Relaxed structures: PbZn7O8

In PbZn7O8, every Pb atom was replaced by Mg or Ba. Each began in the structure of PbZn7O8, and the atoms and the lattice relaxed within its symmetry.

MgZn7O8 (P3m1), relaxed in r2SCAN (VASP):
{"group": "P3m1", "cell": {"a": 6.491, "c": 5.206}, "sites": [["Mg", "1a", 0, 0, 0.9985], ["O", "1a", 0, 0, 0.3767], ["O", "1b", "1/3", "2/3", 0.8777], ["O", "3d", 0.3308, 0.1654, 0.8795], ["O", "3d", 0.5002, 0.0003, 0.3777], ["Zn", "1b", "1/3", "2/3", 0.4962], ["Zn", "3d", 0.3334, 0.1667, 0.499], ["Zn", "3d", 0.5007, 0.0014, 0.9958]]}

MgZn7O8 (P3m1), relaxed in PBEsol (VASP):
{"group": "P3m1", "cell": {"a": 6.482, "c": 5.213}, "sites": [["Mg", "1a", 0, 0, 0.9986], ["O", "1a", 0, 0, 0.3777], ["O", "1b", "1/3", "2/3", 0.8776], ["O", "3d", 0.3319, 0.1659, 0.8787], ["O", "3d", 0.5001, 0.0002, 0.3772], ["Zn", "1b", "1/3", "2/3", 0.4971], ["Zn", "3d", 0.3337, 0.1668, 0.4992], ["Zn", "3d", 0.5008, 0.0015, 0.9963]]}

BaZn7O8 (P3m1), relaxed in PBEsol (VASP):
{"group": "P3m1", "cell": {"a": 6.67, "c": 5.417}, "sites": [["Ba", "1a", 0, 0, 0.0184], ["O", "1a", 0, 0, 0.4818], ["O", "1b", "1/3", "2/3", 0.8697], ["O", "3d", 0.0037, 0.5018, 0.3634], ["O", "3d", 0.3835, 0.1917, 0.8568], ["Zn", "1b", "1/3", "2/3", 0.4918], ["Zn", "3d", 0.3491, 0.1746, 0.5028], ["Zn", "3d", 0.5003, 0.0005, 0.9915]]}
